Relaxed structures from a DFT study of Ti substituting for Sc at the Σ3 (112)[1-10] symmetric tilt grain boundary in L12 Al3Sc

They can include metastable forms and reference structures, such as a clean host or a free molecule. Learned potentials proposed many of the starting structures, and made any amorphous part.

A slab (Al180Sc59Ti, net moment 0.8 μB), relaxed in r2SCAN with the first 40 atoms held:
240
Lattice="11.5587 7.0782 0 -11.5587 7.0782 0 0 0 37.88" pbc="T T F"
Sc -2.837 4.815 17.928
Sc 2.929 4.818 17.918
Sc -2.837 11.892 17.928
Sc 2.929 11.896 17.918
Al -5.735 4.847 17.97
Al 0.047 4.75 18.023
Al 5.824 4.847 17.97
Al 0.047 11.828 18.023
Al -9.948 7.14 18.99
Al -1.516 7.138 18.99
Al 1.611 7.14 18.99
Al 10.043 7.139 18.99
Al -7.164 7.185 18.992
Al -4.304 7.18 18.992
Al 4.395 7.185 18.992
Al 7.255 7.18 18.992
Sc 0.047 2.251 20.009
Sc 0.047 9.329 20.009
Al -7.126 4.617 20.231
Al -4.346 4.615 20.234
Al 4.433 4.617 20.231
Al 7.213 4.615 20.234
Al -1.445 4.704 20.295
Al 1.534 4.707 20.292
Al -1.445 11.782 20.295
Al 1.534 11.785 20.292
Sc -2.911 2.212 20.728
Sc 2.998 2.212 20.741
Al -5.736 9.197 20.747
Al 5.823 9.198 20.747
Sc -2.911 9.29 20.728
Sc 2.998 9.29 20.741
Al -7.139 6.947 21.748
Al 4.42 6.946 21.748
Al -10.132 7.026 21.709
Al -1.352 7.026 21.714
Al 1.427 7.026 21.709
Al 10.207 7.026 21.714
Al -4.331 6.947 21.751
Al 7.228 6.947 21.751
Al -2.559 7.113 6.482
Al 9 7.112 6.481
Al 0.109 0.629 6.586
Al 0.108 7.709 6.586
Al -5.492 7.107 6.699
Al 6.07 7.106 6.698
Al 1.718 2.565 7.124
Al 1.719 9.643 7.124
Al -1.658 2.513 7.181
Al -7.132 9.399 7.235
Al 4.427 9.399 7.235
Al -1.659 9.591 7.182
Al -4.278 9.435 7.282
Al 7.281 9.435 7.282
Sc -0.05 4.976 7.472
Sc -0.05 12.054 7.473
Al -5.761 4.738 7.983
Al 5.797 4.738 7.983
Sc 3.021 4.819 8.02
Sc 3.021 11.897 8.02
Sc -2.984 4.816 8.106
Sc -2.985 11.894 8.106
Al -10.012 7.201 8.794
Al 1.546 7.201 8.794
Al -7.165 7.205 8.935
Al -1.417 7.203 8.917
Al 4.394 7.205 8.934
Al 10.142 7.204 8.917
Al -4.237 7.224 9.044
Al 7.322 7.224 9.044
Sc 0.057 2.498 9.682
Al 2.951 2.455 9.707
Al 2.951 9.533 9.706
Sc 0.058 9.576 9.682
Al -2.844 2.459 9.78
Sc -5.725 9.545 9.846
Al -2.844 9.537 9.78
Sc 5.834 9.545 9.846
Al -1.358 4.869 10.49
Al 1.458 4.877 10.46
Al -1.358 11.947 10.489
Al 1.458 11.955 10.46
Al -7.194 4.841 10.57
Al -4.292 4.839 10.613
Al 4.365 4.841 10.57
Al 7.267 4.839 10.614
Al 0.062 0.139 11.379
Sc -8.629 7.206 11.429
Al 0.062 7.217 11.379
Sc 2.93 7.206 11.429
Al -5.74 7.194 11.454
Sc -2.831 7.192 11.476
Al 5.819 7.194 11.454
Sc 8.727 7.192 11.476
Al 1.485 2.496 12.231
Al 1.485 9.574 12.231
Al -1.378 2.487 12.253
Al -7.184 9.548 12.297
Al -4.282 9.547 12.312
Al 4.375 9.548 12.297
Al 7.276 9.547 12.312
Al -1.378 9.565 12.253
Sc -5.737 4.84 13.09
Al -2.827 4.825 13.088
Al 2.92 4.835 13.066
Sc 5.822 4.839 13.09
Sc 0.051 4.854 13.052
Al -2.827 11.903 13.088
Sc 0.05 11.933 13.052
Al 2.92 11.913 13.066
Al -10.071 7.217 13.929
Al -7.194 7.213 13.937
Al -1.385 7.216 13.943
Al 1.488 7.217 13.929
Al 4.364 7.213 13.937
Al 10.174 7.215 13.943
Al -4.278 7.213 13.951
Al 7.281 7.212 13.951
Sc -2.842 2.479 14.847
Al 0.047 2.481 14.798
Sc 2.936 2.484 14.834
Al -5.735 9.572 14.82
Sc -2.842 9.557 14.848
Al 0.047 9.559 14.798
Sc 2.936 9.562 14.834
Al 5.824 9.572 14.82
Al -7.185 4.869 15.548
Al 1.477 4.853 15.547
Al 4.373 4.869 15.548
Al 1.477 11.931 15.547
Al -1.383 4.849 15.555
Al -4.282 4.866 15.556
Al 7.277 4.866 15.556
Al -1.383 11.927 15.555
Sc -5.735 7.218 16.416
Sc 5.824 7.219 16.415
Sc 0.047 0.117 16.475
Al -8.611 7.218 16.454
Al -2.856 7.215 16.464
Sc 0.047 7.195 16.476
Al 2.948 7.218 16.455
Al 8.702 7.215 16.465
Al -1.449 2.395 17.455
Al 1.544 2.396 17.451
Al -1.448 9.473 17.455
Al 1.544 9.474 17.451
Al -7.156 9.506 17.56
Al -4.309 9.503 17.574
Al 4.403 9.506 17.56
Al 7.25 9.504 17.573
Al -2.858 4.578 22.625
Al 2.943 4.575 22.621
Sc 5.821 4.558 22.649
Al -2.855 11.653 22.624
Al 2.943 11.651 22.626
Sc -5.74 4.564 22.658
Sc 0.045 4.616 22.651
Sc 0.047 11.691 22.652
Al -1.382 2.222 23.287
Al 1.466 2.219 23.291
Al -1.381 9.298 23.293
Al 1.465 9.296 23.295
Al 7.269 9.281 23.346
Al -7.176 9.278 23.356
Al -4.29 9.277 23.352
Al 4.382 9.281 23.354
Sc -8.63 6.971 24.24
Al -5.731 6.964 24.239
Al 0.037 6.984 24.229
Sc 2.931 6.974 24.245
Al 5.827 6.964 24.221
Al 0.036 14.061 24.222
Sc -2.844 6.97 24.266
Sc 8.714 6.97 24.262
Al -7.18 4.608 25.116
Al -4.295 4.611 25.103
Al -1.403 4.612 25.088
Al 1.485 4.614 25.095
Al 4.381 4.607 25.096
Al 7.266 4.606 25.089
Al -1.397 11.687 25.088
Al 1.49 11.688 25.106
Al -2.839 2.237 25.887
Al 2.932 2.239 25.909
Sc 0.037 2.25 25.859
Sc -5.726 9.325 25.884
Al -2.842 9.311 25.897
Sc 0.037 9.325 25.872
Al 2.933 9.323 25.916
Sc 5.834 9.316 25.874
Al -10.113 6.961 26.73
Al -7.14 6.962 26.743
Al 1.467 6.975 26.747
Al 4.418 6.962 26.727
Al -4.292 6.96 26.812
Al -1.398 6.963 26.798
Al 7.265 6.958 26.769
Al 10.16 6.964 26.781
Sc -2.848 4.559 27.543
Sc -2.847 11.647 27.534
Al 0.026 4.594 27.629
Sc 2.929 4.621 27.578
Al 5.837 4.605 27.63
Al 0.029 11.665 27.645
Sc 2.937 11.697 27.627
Al -5.717 4.574 27.664
Al -1.38 2.234 28.442
Al 1.449 2.275 28.432
Al -4.317 9.313 28.449
Al 1.462 9.336 28.448
Al 4.423 9.313 28.44
Al 7.254 9.277 28.439
Al -7.139 9.373 28.443
Al -1.391 9.305 28.453
Al -8.635 7.128 28.991
Al 2.996 7.059 29.049
Ti 5.83 6.944 29.139
Al -2.846 6.852 29.347
Al 8.669 6.871 29.294
Sc -5.785 6.954 29.4
Sc 0.098 6.957 29.362
Sc 0.066 14.038 29.357
Al 1.373 4.503 30.145
Al 7.251 4.633 30.15
Al -7.023 4.433 30.205
Al -4.264 4.497 30.183
Al -1.433 4.551 30.187
Al 4.493 4.623 30.169
Al -1.45 11.64 30.173
Al 1.354 11.578 30.19
Al 5.857 9.252 30.846
Sc -2.822 2.099 30.906
Sc 2.949 2.156 30.912
Al 0.023 2.35 30.921
Sc -2.876 9.231 30.899
Sc 2.909 9.18 30.939
Al -0.014 9.427 30.927
Al -5.723 9.498 30.901
Al -8.586 6.202 31.385
Al 2.811 6.239 31.509

A slab (Al180Sc59Ti, net moment 0.8 μB), relaxed in r2SCAN with the first 40 atoms held:
240
Lattice="11.5587 7.0782 0 -11.5587 7.0782 0 0 0 37.88" pbc="T T F"
Sc -2.837 4.815 17.928
Sc 2.929 4.818 17.918
Sc -2.837 11.892 17.928
Sc 2.929 11.896 17.918
Al -5.735 4.847 17.97
Al 0.047 4.75 18.023
Al 5.824 4.847 17.97
Al 0.047 11.828 18.023
Al -9.948 7.14 18.99
Al -1.516 7.138 18.99
Al 1.611 7.14 18.99
Al 10.043 7.139 18.99
Al -7.164 7.185 18.992
Al -4.304 7.18 18.992
Al 4.395 7.185 18.992
Al 7.255 7.18 18.992
Sc 0.047 2.251 20.009
Sc 0.047 9.329 20.009
Al -7.126 4.617 20.231
Al -4.346 4.615 20.234
Al 4.433 4.617 20.231
Al 7.213 4.615 20.234
Al -1.445 4.704 20.295
Al 1.534 4.707 20.292
Al -1.445 11.782 20.295
Al 1.534 11.785 20.292
Sc -2.911 2.212 20.728
Sc 2.998 2.212 20.741
Al -5.736 9.197 20.747
Al 5.823 9.198 20.747
Sc -2.911 9.29 20.728
Sc 2.998 9.29 20.741
Al -7.139 6.947 21.748
Al 4.42 6.946 21.748
Al -10.132 7.026 21.709
Al -1.352 7.026 21.714
Al 1.427 7.026 21.709
Al 10.207 7.026 21.714
Al -4.331 6.947 21.751
Al 7.228 6.947 21.751
Al -2.56 7.115 6.483
Al 8.998 7.115 6.484
Al 0.108 0.629 6.583
Al 0.108 7.705 6.583
Al -5.495 7.11 6.7
Al 6.057 7.112 6.701
Al 1.718 2.564 7.124
Al 1.717 9.641 7.125
Al -1.657 2.514 7.183
Al -7.132 9.4 7.236
Al 4.425 9.4 7.236
Al -1.656 9.592 7.183
Al -4.276 9.436 7.281
Al 7.282 9.435 7.281
Sc -0.049 4.976 7.476
Sc -0.048 12.055 7.475
Al -5.761 4.739 7.982
Al 5.799 4.74 7.982
Sc 3.022 4.819 8.02
Sc 3.021 11.897 8.02
Sc -2.984 4.817 8.106
Sc -2.983 11.895 8.107
Al -10.013 7.202 8.794
Al 1.546 7.202 8.794
Al -7.166 7.205 8.936
Al -1.416 7.204 8.917
Al 4.392 7.206 8.937
Al 10.143 7.204 8.917
Al -4.237 7.225 9.043
Al 7.322 7.224 9.042
Sc 0.057 2.498 9.683
Al 2.95 2.456 9.706
Al 2.95 9.534 9.707
Sc 0.057 9.577 9.683
Al -2.845 2.46 9.78
Sc -5.725 9.546 9.845
Al -2.844 9.538 9.78
Sc 5.834 9.546 9.845
Al -1.358 4.87 10.49
Al 1.458 4.877 10.46
Al -1.358 11.948 10.491
Al 1.458 11.956 10.461
Al -7.194 4.842 10.57
Al -4.292 4.839 10.613
Al 4.365 4.842 10.57
Al 7.266 4.84 10.613
Al 0.062 0.14 11.38
Sc -8.629 7.207 11.429
Al 0.062 7.218 11.38
Sc 2.93 7.207 11.43
Al -5.74 7.195 11.454
Sc -2.832 7.193 11.476
Al 5.819 7.195 11.454
Sc 8.727 7.193 11.476
Al 1.485 2.496 12.232
Al 1.485 9.574 12.232
Al -1.378 2.487 12.254
Al -7.184 9.548 12.297
Al -4.283 9.548 12.312
Al 4.374 9.548 12.297
Al 7.276 9.548 12.312
Al -1.378 9.566 12.254
Sc -5.737 4.84 13.09
Al -2.827 4.826 13.088
Al 2.92 4.835 13.066
Sc 5.822 4.84 13.09
Sc 0.05 4.855 13.052
Al -2.827 11.904 13.088
Sc 0.05 11.933 13.053
Al 2.92 11.913 13.066
Al -10.071 7.218 13.93
Al -7.194 7.213 13.937
Al -1.385 7.216 13.943
Al 1.487 7.218 13.93
Al 4.364 7.213 13.938
Al 10.174 7.216 13.943
Al -4.278 7.213 13.951
Al 7.28 7.213 13.951
Sc -2.842 2.479 14.847
Al 0.047 2.481 14.798
Sc 2.936 2.484 14.834
Al -5.735 9.572 14.82
Sc -2.842 9.557 14.847
Al 0.047 9.559 14.799
Sc 2.936 9.562 14.835
Al 5.824 9.572 14.82
Al -7.185 4.87 15.548
Al 1.477 4.853 15.547
Al 4.373 4.87 15.548
Al 1.477 11.931 15.547
Al -1.383 4.849 15.555
Al -4.282 4.866 15.556
Al 7.277 4.867 15.556
Al -1.383 11.928 15.555
Sc -5.735 7.219 16.415
Sc 5.824 7.219 16.416
Sc 0.046 0.117 16.476
Al -8.611 7.219 16.455
Al -2.857 7.215 16.465
Sc 0.046 7.196 16.475
Al 2.947 7.219 16.455
Al 8.702 7.215 16.465
Al -1.449 2.395 17.455
Al 1.544 2.396 17.451
Al -1.448 9.473 17.455
Al 1.543 9.474 17.451
Al -7.156 9.507 17.56
Al -4.309 9.503 17.573
Al 4.403 9.507 17.561
Al 7.25 9.503 17.575
Al -2.857 4.574 22.626
Al 2.943 4.574 22.624
Al -2.857 11.656 22.623
Sc 0.048 11.694 22.65
Al 2.944 11.652 22.624
Sc -5.739 4.564 22.658
Sc 0.046 4.615 22.654
Sc 5.818 4.564 22.655
Al -1.382 2.223 23.29
Al 1.466 2.22 23.293
Al -4.29 9.28 23.346
Al -1.382 9.3 23.286
Al 1.465 9.297 23.293
Al -7.175 9.28 23.357
Al 4.383 9.281 23.357
Al 7.269 9.282 23.352
Sc -8.63 6.973 24.236
Al -5.73 6.964 24.236
Al 0.036 6.983 24.225
Sc 2.93 6.973 24.236
Al 5.828 6.967 24.233
Al 0.037 14.064 24.222
Sc -2.844 6.967 24.256
Sc 8.715 6.975 24.261
Al -7.179 4.609 25.115
Al -4.293 4.609 25.108
Al -1.401 4.61 25.096
Al 1.489 4.612 25.105
Al 4.38 4.61 25.112
Al 7.264 4.615 25.094
Al -1.398 11.695 25.082
Al 1.49 11.691 25.102
Al -2.842 2.24 25.904
Sc 0.036 2.249 25.863
Al 2.934 2.241 25.92
Sc -5.719 9.321 25.878
Al -2.841 9.318 25.867
Sc 0.032 9.328 25.86
Al 2.932 9.319 25.92
Sc 5.835 9.32 25.882
Al -10.109 6.969 26.728
Al -7.139 6.96 26.727
Al 1.446 6.965 26.724
Al 4.417 6.965 26.732
Al -4.29 6.956 26.792
Al -1.398 6.959 26.785
Al 7.268 6.961 26.795
Al 10.16 6.965 26.788
Sc -2.843 11.644 27.533
Sc -2.844 4.578 27.565
Al 0.031 4.587 27.641
Sc 2.936 4.627 27.618
Al 5.839 4.591 27.635
Al 0.032 11.671 27.626
Sc 2.93 11.705 27.619
Al -5.72 4.585 27.653
Al 1.448 2.274 28.447
Al -7.129 9.349 28.44
Al -4.307 9.302 28.411
Al -1.378 9.304 28.405
Al 1.439 9.349 28.439
Al 4.418 9.352 28.449
Al -1.375 2.23 28.456
Al 7.248 9.304 28.463
Al -8.621 7.121 28.986
Al 2.928 7.118 28.988
Al 8.715 6.86 29.317
Al -2.845 6.892 29.388
Sc 0.085 6.949 29.355
Sc 5.782 6.945 29.368
Sc -5.773 6.951 29.363
Sc 0.089 14.022 29.361
Al -7.058 4.483 30.192
Al -4.268 4.538 30.189
Al -1.418 4.538 30.187
Al 1.37 4.489 30.188
Al 4.531 4.469 30.192
Al 7.318 4.543 30.161
Al -1.443 11.622 30.161
Al 1.338 11.553 30.189
Ti -2.84 9.308 30.621
Sc -2.839 2.111 30.915
Sc 2.971 2.113 30.922
Al 0.026 2.33 30.929
Sc 2.905 9.192 30.922
Al -5.597 9.409 30.938
Al -0.088 9.408 30.929
Al 5.848 9.407 30.937
Al -8.647 6.211 31.39
Al 2.959 6.211 31.392

A slab (Al180Sc59Ti, net moment 0.8 μB), relaxed in r2SCAN with the first 40 atoms held:
240
Lattice="11.5587 7.0782 0 -11.5587 7.0782 0 0 0 37.88" pbc="T T F"
Sc -2.837 4.815 17.928
Sc 2.929 4.818 17.918
Sc -2.837 11.892 17.928
Sc 2.929 11.896 17.918
Al -5.735 4.847 17.97
Al 0.047 4.75 18.023
Al 5.824 4.847 17.97
Al 0.047 11.828 18.023
Al -9.948 7.14 18.99
Al -1.516 7.138 18.99
Al 1.611 7.14 18.99
Al 10.043 7.139 18.99
Al -7.164 7.185 18.992
Al -4.304 7.18 18.992
Al 4.395 7.185 18.992
Al 7.255 7.18 18.992
Sc 0.047 2.251 20.009
Sc 0.047 9.329 20.009
Al -7.126 4.617 20.231
Al -4.346 4.615 20.234
Al 4.433 4.617 20.231
Al 7.213 4.615 20.234
Al -1.445 4.704 20.295
Al 1.534 4.707 20.292
Al -1.445 11.782 20.295
Al 1.534 11.785 20.292
Sc -2.911 2.212 20.728
Sc 2.998 2.212 20.741
Al -5.736 9.197 20.747
Al 5.823 9.198 20.747
Sc -2.911 9.29 20.728
Sc 2.998 9.29 20.741
Al -7.139 6.947 21.748
Al 4.42 6.946 21.748
Al -10.132 7.026 21.709
Al -1.352 7.026 21.714
Al 1.427 7.026 21.709
Al 10.207 7.026 21.714
Al -4.331 6.947 21.751
Al 7.228 6.947 21.751
Al -2.56 7.114 6.483
Al 9.003 7.112 6.481
Al 0.11 0.627 6.584
Al 0.107 7.71 6.587
Al -5.494 7.108 6.699
Al 6.074 7.105 6.697
Al 1.716 2.564 7.125
Al 1.72 9.643 7.124
Al -1.656 2.513 7.182
Al -7.133 9.399 7.235
Al 4.429 9.398 7.234
Al -1.66 9.592 7.182
Al -4.279 9.436 7.282
Al 7.283 9.435 7.282
Sc -0.05 4.977 7.473
Sc -0.05 12.053 7.474
Al -5.76 4.738 7.982
Al 5.796 4.738 7.983
Sc 3.02 4.817 8.021
Sc 3.022 11.897 8.019
Sc -2.984 4.816 8.106
Sc -2.986 11.895 8.105
Al -10.013 7.201 8.794
Al 1.547 7.201 8.794
Al -7.165 7.205 8.936
Al -1.417 7.204 8.917
Al 4.394 7.204 8.933
Al 10.142 7.204 8.917
Al -4.237 7.225 9.043
Al 7.322 7.225 9.045
Sc 0.057 2.498 9.683
Al 2.95 2.455 9.707
Al 2.951 9.533 9.706
Sc 0.058 9.576 9.681
Al -2.844 2.459 9.78
Sc -5.725 9.545 9.846
Al -2.845 9.538 9.78
Sc 5.834 9.545 9.846
Al -1.358 4.869 10.49
Al 1.458 4.877 10.461
Al -1.358 11.947 10.489
Al 1.458 11.955 10.46
Al -7.194 4.841 10.57
Al -4.292 4.839 10.613
Al 4.365 4.841 10.57
Al 7.266 4.839 10.613
Al 0.062 0.139 11.38
Sc -8.629 7.206 11.429
Al 0.062 7.218 11.379
Sc 2.93 7.207 11.428
Al -5.74 7.195 11.454
Sc -2.832 7.193 11.476
Al 5.819 7.195 11.454
Sc 8.727 7.193 11.476
Al 1.485 2.496 12.232
Al 1.485 9.574 12.231
Al -1.378 2.487 12.254
Al -7.184 9.548 12.297
Al -4.282 9.548 12.312
Al 4.374 9.548 12.297
Al 7.276 9.548 12.312
Al -1.378 9.566 12.253
Sc -5.737 4.84 13.09
Al -2.827 4.826 13.088
Al 2.92 4.835 13.066
Sc 5.822 4.84 13.09
Sc 0.05 4.855 13.052
Al -2.827 11.904 13.088
Sc 0.05 11.933 13.052
Al 2.92 11.913 13.066
Al -10.071 7.217 13.93
Al -7.194 7.213 13.938
Al -1.385 7.216 13.943
Al 1.488 7.218 13.929
Al 4.365 7.213 13.937
Al 10.174 7.215 13.943
Al -4.278 7.213 13.951
Al 7.28 7.213 13.951
Sc -2.842 2.479 14.847
Al 0.047 2.481 14.799
Sc 2.936 2.484 14.835
Al -5.735 9.572 14.82
Sc -2.842 9.557 14.847
Al 0.047 9.559 14.798
Sc 2.936 9.562 14.834
Al 5.824 9.572 14.82
Al -7.185 4.87 15.548
Al 1.477 4.853 15.547
Al 4.373 4.87 15.547
Al 1.477 11.931 15.547
Al -1.383 4.849 15.555
Al -4.282 4.866 15.556
Al 7.277 4.866 15.556
Al -1.383 11.928 15.555
Sc -5.735 7.219 16.416
Sc 5.824 7.219 16.415
Sc 0.047 0.117 16.476
Al -8.611 7.219 16.455
Al -2.857 7.215 16.465
Sc 0.047 7.196 16.475
Al 2.947 7.219 16.455
Al 8.702 7.215 16.465
Al -1.449 2.395 17.455
Al 1.544 2.396 17.451
Al -1.449 9.473 17.455
Al 1.544 9.474 17.451
Al -7.156 9.506 17.561
Al -4.309 9.503 17.574
Al 4.402 9.506 17.56
Al 7.25 9.504 17.574
Al -2.856 4.576 22.627
Al 2.944 4.569 22.622
Al -2.857 11.654 22.627
Al 2.943 11.653 22.622
Sc -5.737 4.565 22.656
Sc 0.045 4.614 22.652
Sc 5.821 4.562 22.657
Sc 0.043 11.694 22.652
Al -1.382 2.221 23.293
Al 1.465 2.219 23.294
Al -1.384 9.299 23.291
Al 1.464 9.298 23.287
Al -7.175 9.28 23.358
Al -4.29 9.28 23.354
Al 4.384 9.28 23.352
Al 7.27 9.28 23.352
Sc -8.63 6.974 24.238
Al -5.73 6.966 24.237
Al 0.032 6.983 24.221
Sc 2.929 6.967 24.224
Al 5.832 6.964 24.231
Al 0.036 14.063 24.226
Sc -2.847 6.97 24.264
Sc 8.718 6.97 24.264
Al -7.177 4.612 25.103
Al -4.292 4.611 25.107
Al -1.401 4.611 25.097
Al 1.488 4.607 25.099
Al 4.381 4.605 25.108
Al 7.267 4.609 25.109
Al -1.401 11.69 25.096
Al 1.487 11.693 25.093
Al -2.841 2.234 25.905
Sc 0.035 2.249 25.867
Al 2.932 2.242 25.917
Sc -5.724 9.319 25.886
Al -2.842 9.312 25.905
Sc 0.034 9.328 25.858
Al 2.932 9.317 25.884
Sc 5.836 9.32 25.877
Al -10.11 6.969 26.733
Al -7.142 6.964 26.736
Al 1.436 6.956 26.706
Al 4.431 6.951 26.709
Al -4.293 6.959 26.809
Al -1.405 6.959 26.793
Al 7.275 6.955 26.799
Al 10.162 6.962 26.803
Al -5.723 4.59 27.649
Sc -2.847 4.56 27.559
Sc 2.933 4.626 27.602
Sc -2.841 11.639 27.559
Al 0.033 11.67 27.639
Sc 2.932 11.694 27.592
Al 0.03 4.583 27.654
Al 5.84 4.582 27.664
Al 1.442 9.35 28.388
Al 4.425 9.35 28.39
Al -1.381 2.223 28.463
Al 1.447 2.279 28.45
Al -4.306 9.299 28.469
Al -1.374 9.298 28.451
Al 7.247 9.296 28.456
Al -7.138 9.358 28.453
Al 2.933 7.13 28.926
Al -8.625 7.105 28.992
Al -2.849 6.849 29.348
Al 8.72 6.849 29.347
Sc -5.789 6.95 29.389
Sc 0.098 6.956 29.36
Sc 5.775 6.956 29.362
Sc 0.103 14.027 29.386
Al -7.126 4.477 30.185
Al -4.298 4.531 30.193
Al 1.41 4.528 30.224
Al 4.455 4.527 30.228
Al 7.298 4.55 30.191
Al -1.425 4.551 30.192
Al -1.39 11.609 30.194
Al 1.433 11.556 30.18
Ti 2.936 9.219 30.63
Sc -2.869 2.12 30.913
Sc 2.937 2.107 30.934
Al 0.013 2.363 30.936
Sc -2.814 9.198 30.913
Al -5.702 9.441 30.941
Al 0.103 9.401 30.929
Al 5.766 9.4 30.934
Al -8.631 6.266 31.422
Al 2.928 6.427 31.366
